Relaxed surfaces of Ti7S6 (P63/mmc)

Miller indices refer to the conventional cell with roughly a = 3.2 Å, c = 46.3 Å. A slab's termination, or an adsorbate's site, needn't be the most stable one. Unless it was free, the lattice is the bulk crystal's, which may come from another functional.

A (0001) slab (12 S and 14 Ti atoms), relaxed in r2SCAN+D4:
26
Lattice="3.2551 0 0 -1.6275 2.819 0 0 0 57.8537" pbc="T T F"
S 0 1.879 7.326
Ti 0 0 8.723
Ti 1.628 0.94 10.999
S 0 1.879 12.589
Ti 1.628 0.94 14.202
S 0 1.879 15.803
Ti 1.628 0.94 17.408
S 0 1.879 19.012
Ti 1.628 0.94 20.612
S 0 1.879 22.226
Ti 1.628 0.94 23.817
Ti 0 0 26.08
S 0 1.879 27.479
S 1.628 0.94 30.374
Ti 0 0 31.774
Ti 0 1.879 34.037
S 1.628 0.94 35.628
Ti 0 1.879 37.242
S 1.628 0.94 38.842
Ti 0 1.879 40.446
S 1.628 0.94 42.05
Ti 0 1.879 43.651
S 1.628 0.94 45.265
Ti 0 1.879 46.855
Ti 0 0 49.131
S 1.628 0.94 50.528
